Relaxed surfaces of AlTaO4 (P42/n)

Miller indices refer to the conventional cell with roughly a = 10.1 Å, c = 5.9 Å. A slab's termination, or an adsorbate's site, needn't be the most stable one. Unless it was free, the lattice is the bulk crystal's, which may come from another functional.

A (100) slab (8 Al, 32 O and 8 Ta atoms), relaxed in r2SCAN:
48
Lattice="5.8887 0 0 0 10.2102 0 0 0 26.0119" pbc="T T F"
O 0.716 9.576 7.518
O 3.672 9.585 7.533
O 2.196 7.229 8.083
Al 2.193 9.002 8.169
O 5.137 7.091 8.473
Ta 5.141 8.95 8.454
O 3.72 4.673 8.726
O 0.7 4.679 8.764
Ta 2.216 5.667 9.027
Al 5.147 5.523 9.232
O 2.183 9.319 9.894
O 5.153 9.444 10.196
O 2.244 6.075 10.875
O 5.131 5.906 10.965
Ta 2.277 9.521 11.72
Al 5.144 9.461 12.019
O 0.753 0.446 12.118
O 3.696 0.496 12.052
O 0.686 8.145 12.112
O 3.665 8.088 12.091
Al 3.684 6.247 12.227
Ta 0.714 6.3 12.335
O 0.773 4.123 12.525
O 3.652 4.197 12.586
O 2.236 6.013 13.426
O 5.116 6.087 13.487
Ta 5.174 3.911 13.677
Al 2.205 3.963 13.785
O 2.224 2.122 13.921
O 5.203 2.065 13.9
O 5.136 9.764 13.894
Al 0.745 0.749 13.992
O 2.193 9.714 13.96
Ta 3.611 0.689 14.292
O 0.757 4.304 15.047
O 3.645 4.136 15.137
O 0.735 0.766 15.816
O 3.706 0.891 16.118
Al 0.742 4.687 16.78
Ta 3.673 4.543 16.985
O 5.189 5.531 17.248
O 2.169 5.537 17.286
O 0.751 3.119 17.539
Ta 0.747 1.26 17.558
Al 3.696 1.208 17.843
O 3.693 2.982 17.929
O 2.216 0.625 18.479
O 5.173 0.635 18.494

A (111) slab (24 Al, 96 O and 24 Ta atoms), relaxed in r2SCAN with the first 62 atoms held:
144
Lattice="11.7867 0 0 2.9421 11.4136 0 0 0 29.3171" pbc="T T F"
Al 12.715 6.961 11.695
Al 10.131 10.743 11.919
O 2.969 1.184 12.013
O 7.379 6.897 12.029
Al 13.668 10.368 12.11
O 5.459 2.337 12.37
O 12.12 5.262 12.354
O 2.627 6.166 12.4
O 9.288 9.091 12.384
Al 1.079 1.06 12.644
O 7.368 4.531 12.724
O 11.778 10.244 12.74
Al 4.616 0.685 12.835
Al 2.032 4.466 13.059
O 11.072 0.625 13.16
O 9.519 6.326 13.181
Ta 5.598 4.009 13.279
O 12.138 7.513 13.433
O 6.915 10.393 13.425
O 1.144 2.744 13.536
O 9.262 11.308 13.531
Al 7.709 6.197 13.784
O 14.042 9.608 13.828
O 3.686 3.973 13.869
Ta 11.173 5.77 13.953
O 1.469 0.088 14.244
O 5.897 5.843 14.295
Ta 8.694 9.626 14.281
Ta 12.264 9.175 14.361
O 10.568 4.09 14.619
O 4.024 1.261 14.652
O 13.024 5.058 14.698
O 7.781 7.887 14.665
O 5.908 3.305 15.022
Ta 6.053 10.936 15.036
Ta 14.269 11.386 14.956
O 10.336 9.059 15.073
Ta 12.419 3.378 15.364
O 8.119 5.175 15.448
Al 4.096 2.951 15.533
O 12.492 10.954 15.489
O 10.661 6.404 15.781
O 5.485 9.254 15.786
O 11.453 1.635 15.884
O 7.832 10.169 15.892
Ta 6.207 5.138 16.038
O 2.286 2.822 16.136
O 12.52 8.523 16.157
Al 9.773 4.682 16.258
Al 7.189 8.463 16.482
O 4.437 4.617 16.593
O 2.969 10.318 16.577
Al 10.726 8.088 16.673
O 2.517 0.057 16.934
O 9.178 2.982 16.917
O 6.346 6.811 16.947
O 11.471 3.886 16.964
Al 12.866 10.194 17.207
O 4.426 2.251 17.288
O 8.836 7.964 17.304
Al 4.616 9.819 17.399
Al 10.877 2.187 17.622
O 5.897 3.207 7.645
O 8.294 4.772 7.722
O 3.328 7.479 7.801
O 9.933 7.316 7.912
O 6.526 7.025 8.206
Al 7.518 3.277 8.303
Al 4.383 3.498 8.394
Ta 8.351 6.482 8.406
Al 4.809 6.851 8.505
O 12.321 8.506 8.495
O 8.852 2.004 8.561
O 2.629 3.104 8.572
O 3.071 9.912 8.879
O 6.744 0.865 8.992
O 4.33 5.172 8.961
Ta 2.202 8.171 9.163
Al 10.694 8.389 9.246
O 2.222 0.503 9.307
Ta 8.652 0.482 9.652
O 8.787 8.303 9.778
O 4.46 2.382 9.87
O 1.784 6.425 10.047
O 10.806 10.122 10.007
Ta 3.55 11.322 9.969
O 7.031 3.533 10.113
O 8.512 5.762 10.183
O 4.267 7.408 10.164
Ta 2.475 2.277 10.261
O 10.385 0.05 10.424
Ta 6.097 1.728 10.472
Ta 3.549 5.779 10.818
O 11.004 7.359 10.829
O 0.678 1.784 10.892
Al 7.094 5.109 11.09
O 13.533 8.703 11.168
O 5.534 0.079 11.278
O 7.949 1.039 11.292
O 2.609 3.944 11.286
Ta 9.087 7.467 11.4
O 5.262 5.108 11.541
O 3.745 10.678 11.684
O 11.002 9.883 17.633
O 6.543 4.04 17.777
Ta 2.718 1.681 17.917
O 9.197 5.204 18.031
O 3.856 8.109 18.025
O 6.272 9.069 18.039
O 10.059 0.445 18.149
Al 4.711 4.039 18.227
O 11.127 7.364 18.425
O 0.801 1.789 18.489
Ta 8.256 3.369 18.499
Ta 5.708 7.42 18.845
O 13.207 9.098 18.893
O 3.293 3.386 19.134
Ta 9.33 6.871 19.056
O 7.538 1.74 19.153
O 4.774 5.615 19.204
O 10.021 2.723 19.27
Ta 11.197 9.239 19.348
O 3.941 10.439 19.31
O 7.345 6.766 19.447
O 3.018 0.845 19.539
Ta 3.153 8.666 19.665
O 9.583 8.645 20.01
Al 1.112 0.759 20.071
Ta 9.603 0.977 20.154
O 5.061 8.283 20.326
O 7.475 3.976 20.356
O 11.676 10.65 20.438
O 9.176 6.044 20.745
O 11.271 0.642 20.822
Al 6.996 2.297 20.813
O 2.953 7.144 20.756
Ta 3.455 2.666 20.911
Al 7.422 5.65 20.923
Al 4.287 5.87 21.014
O 5.279 2.122 21.111
O 1.872 1.832 21.405
O 8.477 1.669 21.516
O 3.511 4.376 21.595
O 5.908 5.941 21.672

A (110) slab (16 Al, 64 O and 16 Ta atoms), relaxed in r2SCAN:
96
Lattice="5.8887 0 0 0 14.4394 0 0 0 28.6499" pbc="T T F"
O 1.804 6.226 7.408
O 4.084 13.445 7.408
O 4.726 6.367 7.5
O 1.163 13.586 7.5
Al 3.227 6.539 8.364
Ta 0.35 6.835 8.438
Al 2.662 13.759 8.364
Ta 5.538 14.055 8.438
O 3.554 0.754 9.072
O 2.334 7.974 9.072
O 0.426 1.094 9.256
O 5.462 8.314 9.256
O 2.05 3.219 9.736
O 3.839 10.438 9.736
O 4.967 3.305 9.825
O 0.922 10.525 9.825
O 3.5 5.62 9.868
O 0.507 5.67 9.916
O 2.389 12.84 9.868
O 5.382 12.889 9.916
Ta 3.515 2.142 10.339
Ta 2.374 9.362 10.339
Al 0.576 2.324 10.558
Al 5.313 9.544 10.558
Al 5.007 4.875 10.958
Al 0.882 12.094 10.958
Ta 2.122 4.836 11.087
Ta 3.767 12.055 11.087
O 5.068 1.487 11.545
O 0.821 8.707 11.545
O 2.148 1.41 11.563
O 3.74 8.63 11.563
O 0.58 3.885 11.707
O 5.308 11.104 11.707
O 3.576 3.926 11.802
O 2.313 11.146 11.802
O 5.119 6.319 12.202
O 2.226 6.359 12.227
O 0.77 13.538 12.202
O 3.663 13.579 12.227
Al 2.21 0.152 12.996
Ta 5.193 0.268 12.995
Al 3.679 7.372 12.996
Ta 0.696 7.487 12.995
O 3.672 0.926 13.971
O 0.771 1.008 13.95
O 2.217 8.145 13.971
O 5.118 8.227 13.95
O 0.771 6.212 14.7
O 3.672 6.294 14.679
O 5.118 13.432 14.7
O 2.217 13.514 14.679
Ta 5.193 6.952 15.655
Al 2.21 7.067 15.653
Ta 0.696 14.172 15.655
Al 3.679 14.287 15.653
O 2.226 0.861 16.422
O 5.119 0.901 16.447
O 0.77 8.121 16.447
O 3.663 8.081 16.422
O 3.576 3.294 16.848
O 2.313 10.513 16.848
O 0.58 3.335 16.943
O 5.308 10.555 16.943
O 5.068 5.733 17.104
O 2.148 5.81 17.086
O 0.821 12.953 17.104
O 3.74 13.03 17.086
Ta 2.122 2.384 17.563
Ta 3.767 9.604 17.563
Al 5.007 2.345 17.692
Al 0.882 9.565 17.692
Al 0.576 4.895 18.092
Al 5.313 12.115 18.092
Ta 3.515 5.077 18.311
Ta 2.374 12.297 18.311
O 0.507 1.55 18.733
O 5.382 8.77 18.733
O 3.5 1.6 18.782
O 4.967 3.915 18.825
O 2.389 8.819 18.782
O 0.922 11.135 18.825
O 2.05 4.001 18.914
O 3.839 11.221 18.914
O 0.426 6.125 19.394
O 5.462 13.345 19.394
O 3.554 6.466 19.578
O 2.334 13.686 19.578
Ta 0.35 0.385 20.212
Ta 5.538 7.605 20.212
Al 3.227 0.68 20.286
Al 2.662 7.9 20.286
O 4.726 0.853 21.15
O 1.163 8.073 21.15
O 1.804 0.994 21.242
O 4.084 8.214 21.242

A (111) slab (24 Al, 96 O and 24 Ta atoms), relaxed in r2SCAN with the first 56 atoms held:
144
Lattice="11.7867 0 0 2.9421 11.4136 0 0 0 28.6032" pbc="T T F"
O 4.437 4.617 11.672
Al 10.726 8.088 11.753
O 2.517 0.057 12.013
O 9.178 2.982 11.997
O 11.471 3.886 12.043
O 6.346 6.811 12.027
Al 12.866 10.194 12.287
O 4.426 2.251 12.368
O 8.836 7.964 12.384
Al 4.616 9.819 12.478
Al 10.877 2.187 12.702
O 6.577 4.046 12.824
O 11.072 9.758 12.803
Ta 2.656 1.73 12.922
O 9.196 5.233 13.076
O 3.973 8.113 13.068
O 9.989 0.464 13.179
O 6.32 9.028 13.174
Al 4.767 3.917 13.427
O 0.744 1.693 13.512
O 11.1 7.328 13.471
Ta 8.231 3.49 13.596
O 2.955 3.564 13.938
Ta 5.752 7.346 13.924
O 13.256 9.222 13.887
Ta 9.322 6.896 14.004
O 7.626 1.81 14.262
O 10.082 2.778 14.341
O 4.839 5.607 14.308
O 4.024 10.395 14.295
Ta 11.327 9.106 14.599
O 2.966 1.025 14.665
O 7.394 6.78 14.716
Ta 3.111 8.656 14.679
Ta 9.477 1.098 15.007
O 5.177 2.895 15.091
O 9.549 8.674 15.132
Al 1.154 0.671 15.176
O 7.719 4.124 15.424
O 2.543 6.974 15.429
O 4.89 7.889 15.535
O 11.453 10.769 15.527
Ta 3.265 2.859 15.681
O 11.131 0.542 15.779
O 9.578 6.243 15.8
Al 6.831 2.402 15.901
Al 4.247 6.183 16.125
O 1.495 2.337 16.236
O 11.814 8.038 16.22
Al 7.784 5.808 16.316
O 6.236 0.702 16.56
O 8.529 1.606 16.607
O 3.404 4.531 16.59
O 2.517 9.191 16.577
Al 9.924 7.914 16.85
O 4.426 11.385 16.931
O 3.941 4.779 7.03
O 2.23 2.396 7.244
O 5.475 2.396 7.579
O 7.093 5.041 7.661
Al 2.616 3.97 7.899
O 9.885 5.983 8.011
O 10.802 9.351 7.994
Al 1.477 1.199 8.09
Ta 5.417 4.23 8.095
O 7.26 10.712 8.381
Al 5.275 1.013 8.584
Al 8.158 6.088 8.613
O 8.176 7.885 8.685
O 13.787 10.007 8.65
O 12.446 7.335 8.796
O 6.618 0.016 8.941
O 11.791 1.62 8.872
O 12.831 4.45 8.85
Ta 9.097 9.574 8.942
Ta 11.322 5.83 9.092
O 4.599 11.187 9.092
O 3.674 3.812 9.239
Ta 12.171 9.151 9.337
O 5.52 5.911 9.425
O 10.545 4.092 9.776
O 4.114 1.247 9.967
O 5.966 3.398 10.008
Ta 14.317 11.278 9.998
Ta 6.313 10.803 10.078
O 10.321 9.035 10.307
Ta 12.159 3.134 10.402
O 8.16 5.33 10.358
O 12.531 10.978 10.536
Al 4.194 3.015 10.704
O 7.892 9.801 10.677
O 10.699 6.364 10.834
Ta 6.162 5.137 10.932
O 5.505 9.251 10.881
O 11.372 1.517 11.14
O 2.111 2.766 11.137
O 12.517 8.565 11.195
Al 9.698 4.684 11.31
O 3.004 10.296 11.571
Al 7.19 8.473 11.701
Al 13.459 7.529 16.902
O 5.859 5.706 17.033
Al 10.952 11.317 17.293
O 8.133 7.437 17.409
O 3.809 1.822 17.467
O 6.336 3.072 17.463
O 3.358 6.751 17.722
Ta 14.487 10.864 17.672
O 9.95 9.638 17.769
Al 1.726 1.573 17.899
O 12.758 6.201 17.926
O 8.118 5.024 18.068
Ta 5.548 1.454 18.201
O 12.49 10.672 18.245
O 10.329 6.967 18.296
Ta 2.55 5.199 18.525
O 11.741 1.191 18.596
O 1.807 3.341 18.636
Ta 6.332 4.724 18.605
O 7.162 0.496 18.827
O 3.343 10.091 19.179
Ta 8.478 6.851 19.266
O 2.247 0.776 19.365
O 4.264 4.815 19.511
Ta 9.328 10.172 19.512
O 5.916 2.968 19.731
O 11.089 4.573 19.663
Ta 11.553 6.428 19.662
O 4.877 0.138 19.753
O 8.204 8.667 19.807
O 12.474 8.117 19.918
Al 12.433 3.575 20.02
O 6.862 5.995 19.953
Al 12.492 9.913 19.99
O 1.603 5.29 20.222
Ta 0.503 0.359 20.508
Al 4.444 3.389 20.514
O 9.848 6.65 20.61
O 10.765 10.019 20.592
Al 3.304 0.619 20.704
O 13.557 10.961 20.942
O 12.233 2.192 21.024
O 3.691 2.192 21.36
O 4.922 11.223 21.574

A (111) slab (40 Al, 160 O and 40 Ta atoms), relaxed in r2SCAN with the first 58 atoms held:
240
Lattice="11.7867 0 0 2.9421 11.4136 0 0 0 37.7298" pbc="T T F"
O 1.495 2.337 16.236
O 11.814 8.038 16.22
Al 7.784 5.808 16.316
O 6.236 0.702 16.56
O 8.529 1.606 16.607
O 3.404 4.531 16.59
O 2.517 9.191 16.577
O 5.894 5.684 16.947
Al 9.924 7.914 16.85
O 4.426 11.385 16.931
Al 13.46 7.539 17.042
Al 10.877 11.32 17.265
O 3.635 1.766 17.387
O 8.13 7.479 17.367
Ta 14.442 10.863 17.485
O 6.254 2.953 17.639
O 12.818 5.833 17.632
O 3.378 6.748 17.738
O 9.989 9.598 17.743
Al 1.825 1.638 17.99
O 8.158 5.048 18.035
O 12.531 10.827 18.075
Ta 5.289 1.21 18.16
O 11.799 1.284 18.502
Ta 2.81 5.066 18.488
O 10.314 6.942 18.45
Ta 6.38 4.616 18.568
O 7.626 10.944 18.825
O 7.14 0.498 18.905
O 1.897 3.327 18.871
O 12.869 8.115 18.859
Ta 11.956 6.376 19.242
Ta 8.385 6.826 19.162
O 2.966 10.158 19.228
O 4.452 4.5 19.28
Ta 9.477 10.232 19.57
O 2.235 0.615 19.654
O 6.607 6.394 19.695
Al 12.941 9.804 19.74
O 4.777 1.844 19.987
O 11.388 4.694 19.992
O 1.948 5.609 20.098
O 8.511 8.489 20.091
Ta 0.323 0.579 20.245
O 11.131 9.676 20.342
O 6.636 3.964 20.363
Al 3.889 0.122 20.465
Al 1.305 3.903 20.688
O 10.339 0.057 20.799
O 8.872 5.758 20.783
Al 4.841 3.528 20.88
O 11.362 6.911 21.14
O 6.236 9.836 21.123
O 12.248 2.251 21.153
O 8.529 10.74 21.17
Al 6.982 5.634 21.413
O 2.952 3.404 21.51
O 13.271 9.105 21.494
O 3.95 4.786 7.072
O 2.309 2.375 7.29
O 5.563 2.453 7.625
O 7.098 5.13 7.672
Al 2.646 3.955 7.959
O 9.935 6.029 8.016
O 10.921 9.342 8.031
Al 1.564 1.155 8.105
Ta 5.447 4.285 8.12
O 7.377 10.763 8.393
Al 5.39 1.026 8.578
Al 8.207 6.165 8.59
O 8.237 7.958 8.628
O 13.882 9.921 8.703
O 12.828 4.402 8.841
O 6.748 0.034 8.909
O 11.845 1.534 8.86
O 12.54 7.277 8.862
Ta 9.2 9.596 8.968
Ta 11.358 5.812 9.11
O 4.718 11.166 9.116
O 3.717 3.831 9.298
O 5.483 6.003 9.428
Ta 12.256 9.098 9.378
O 10.502 4.066 9.718
O 4.279 1.283 9.996
O 6.043 3.511 10.049
Ta 14.425 11.207 10.034
Ta 6.445 10.837 10.105
Ta 12.068 3.039 10.322
O 8.16 5.414 10.331
O 10.389 8.97 10.323
O 12.59 10.892 10.559
Al 4.357 3.046 10.718
O 8.044 9.858 10.712
Ta 6.168 5.287 10.93
O 10.741 6.309 10.852
O 5.705 9.266 10.948
O 11.259 1.45 11.135
O 2.022 2.693 11.08
Al 9.668 4.679 11.265
O 12.54 8.544 11.284
O 3.266 10.314 11.513
O 4.477 4.729 11.736
Al 10.78 8.085 11.824
Al 7.314 8.586 11.823
O 2.709 0.102 11.939
O 9.073 3.018 11.949
O 11.453 3.751 11.96
O 6.467 6.905 12.059
Al 12.669 10.205 12.28
O 4.398 2.365 12.404
O 8.912 7.938 12.425
Al 4.811 9.878 12.53
Ta 2.574 1.822 12.824
Al 10.831 2.128 12.757
O 6.569 4.135 12.831
O 10.994 9.759 12.856
O 9.207 5.227 13.024
O 4.057 8.16 13.058
O 9.928 0.417 13.201
O 6.407 9.107 13.322
Al 4.774 3.996 13.42
O 0.715 1.667 13.524
O 11.149 7.296 13.499
Ta 8.151 3.496 13.56
O 2.913 3.609 13.92
Ta 5.777 7.315 13.925
O 13.258 9.237 13.858
Ta 9.377 6.825 14.035
O 7.602 1.813 14.263
O 10.063 2.77 14.315
O 4.837 5.638 14.35
O 4.053 10.422 14.268
O 2.938 1.076 14.583
Ta 3.131 8.676 14.649
Ta 11.341 9.103 14.639
O 7.431 6.774 14.721
Ta 9.464 1.111 15.025
O 5.166 2.918 15.089
O 9.562 8.643 15.135
Al 1.17 0.686 15.168
O 7.716 4.128 15.426
O 2.547 7.001 15.411
O 4.896 7.906 15.526
O 11.449 10.767 15.544
Ta 3.257 2.859 15.642
O 11.125 0.541 15.772
O 9.607 6.211 15.825
Al 6.815 2.416 15.898
Al 4.245 6.201 16.139
Al 10.52 5.241 21.591
Al 7.95 9.026 21.832
O 5.159 5.231 21.904
O 3.64 10.901 21.958
Ta 11.508 8.583 22.088
O 3.316 0.675 22.186
O 9.869 3.536 22.204
O 12.218 4.441 22.318
O 7.05 7.314 22.303
O 5.203 2.799 22.595
O 9.6 8.524 22.641
Al 13.596 10.757 22.562
Ta 5.301 10.331 22.705
O 7.334 4.668 23.008
Ta 3.425 2.339 23.091
Ta 11.634 2.766 23.081
O 11.827 10.366 23.147
O 9.928 5.804 23.38
O 4.702 8.672 23.415
O 10.713 1.02 23.462
O 7.164 9.63 23.467
Ta 5.389 4.617 23.695
Ta 8.989 4.127 23.805
O 11.852 7.833 23.81
O 1.507 2.205 23.872
O 3.617 4.146 24.231
Ta 6.614 7.946 24.17
O 14.05 9.775 24.206
Al 9.992 7.446 24.31
O 8.359 2.335 24.408
O 4.838 11.025 24.529
O 10.708 3.282 24.671
O 5.558 6.215 24.705
O 3.771 1.683 24.873
O 8.196 7.307 24.899
Ta 12.192 9.62 24.906
Al 3.935 9.314 24.973
Al 9.955 1.564 25.2
O 5.854 3.504 25.305
O 10.367 9.077 25.326
Al 2.096 1.237 25.45
O 8.298 4.537 25.671
O 3.313 7.691 25.77
O 5.692 8.424 25.78
O 12.057 11.34 25.791
Al 7.451 2.856 25.907
Al 3.986 3.357 25.905
O 10.289 6.713 25.994
O 11.499 1.128 26.217
O 2.226 2.898 26.445
Al 5.098 6.763 26.465
O 12.743 8.749 26.65
O 3.506 9.992 26.595
O 9.06 2.176 26.781
Ta 8.597 6.155 26.799
O 4.024 5.133 26.878
O 6.721 1.584 27.018
Al 10.408 8.396 27.012
O 2.176 0.55 27.171
O 4.376 2.472 27.407
O 6.605 6.028 27.399
Ta 2.698 8.403 27.408
Ta 8.321 0.605 27.625
Ta 0.34 0.235 27.696
O 8.722 7.931 27.681
O 10.487 10.159 27.733
O 4.263 7.376 28.011
O 9.282 5.439 28.302
Ta 2.51 2.344 28.352
O 11.048 7.611 28.432
O 10.048 0.276 28.614
Ta 3.407 5.63 28.62
Ta 5.566 1.846 28.762
O 8.018 11.408 28.82
O 2.226 4.165 28.868
O 1.938 7.04 28.888
O 2.92 9.908 28.87
O 0.883 1.522 29.027
O 6.529 3.484 29.102
Al 6.558 5.277 29.14
Al 9.375 10.416 29.152
O 7.388 0.679 29.337
Ta 9.318 7.157 29.61
Al 13.201 10.287 29.625
O 3.844 2.1 29.699
O 4.83 5.413 29.714
Al 12.12 7.487 29.771
O 7.667 6.312 30.058
O 9.203 8.989 30.105
O 12.456 9.067 30.44
O 10.816 6.656 30.658

A (001) slab (16 Al, 64 O and 16 Ta atoms), relaxed in r2SCAN:
96
Lattice="10.2102 0 0 0 10.2102 0 0 0 25.2734" pbc="T T F"
O 5.384 5.235 6.396
O 9.931 10.08 6.396
O 2.614 0.447 6.643
O 2.491 4.658 6.643
O 5.857 0.553 7.238
O 9.459 4.552 7.238
Al 0.99 0.44 7.414
Al 4.115 4.665 7.414
Ta 4.101 1.145 7.488
Ta 1.005 3.96 7.488
Al 5.917 6.375 7.531
Al 9.398 8.94 7.531
O 9.399 7.221 7.571
O 5.916 8.094 7.571
O 1.011 2.165 7.887
O 4.094 2.94 7.887
O 7.234 5.903 8.72
O 8.081 9.412 8.72
Ta 9.118 5.804 8.766
O 4.652 5.884 8.757
O 0.453 9.431 8.757
Ta 6.197 9.512 8.766
O 4.033 0.065 8.991
O 1.072 5.04 8.991
O 9.343 7.219 10.276
O 5.973 8.097 10.276
O 5.997 0.326 10.428
O 9.632 0.947 10.433
O 5.684 4.158 10.433
O 9.319 4.779 10.428
Ta 5.853 6.118 10.43
Ta 9.462 9.197 10.43
Al 4.067 0.574 10.723
O 2.283 0.893 10.703
O 2.822 4.212 10.703
Al 1.038 4.531 10.723
Ta 0.759 1.188 11.707
Ta 4.346 3.917 11.707
O 4.307 2.007 11.84
O 0.798 3.098 11.84
O 4.668 6.111 11.846
O 7.264 6.1 11.834
O 0.437 9.204 11.846
O 8.051 9.215 11.834
Al 9.154 6.02 11.88
Al 6.161 9.295 11.88
O 0.818 5.674 12.041
O 4.287 9.642 12.041
O 9.642 0.818 13.233
O 5.674 4.287 13.233
O 6.111 0.437 13.427
O 2.007 0.798 13.433
O 3.098 4.307 13.433
O 9.204 4.668 13.427
Al 6.02 6.161 13.394
O 9.215 7.264 13.44
O 6.1 8.051 13.44
Al 9.295 9.154 13.394
Ta 3.917 0.759 13.566
Ta 1.188 4.346 13.566
Al 0.574 1.038 14.55
O 4.212 2.283 14.57
O 0.893 2.822 14.57
Al 4.531 4.067 14.55
O 0.947 5.684 14.84
Ta 9.197 5.853 14.844
O 4.779 5.997 14.846
O 0.326 9.319 14.846
Ta 6.118 9.462 14.844
O 4.158 9.632 14.84
O 7.219 5.973 14.998
O 8.097 9.343 14.998
O 0.065 1.072 16.282
O 5.04 4.033 16.282
O 5.884 0.453 16.517
O 9.431 4.652 16.517
Ta 5.804 6.197 16.508
Ta 9.512 9.118 16.508
O 9.412 7.234 16.553
O 5.903 8.081 16.553
O 2.94 1.011 17.387
O 2.165 4.094 17.387
O 7.221 5.916 17.703
Al 8.94 5.917 17.742
Al 6.375 9.398 17.742
O 8.094 9.399 17.703
Ta 1.145 1.005 17.785
Ta 3.96 4.101 17.785
Al 4.665 0.99 17.86
Al 0.44 4.115 17.86
O 4.552 5.857 18.035
O 0.553 9.459 18.035
O 0.447 2.491 18.63
O 4.658 2.614 18.63
O 10.08 5.384 18.878
O 5.235 9.931 18.878
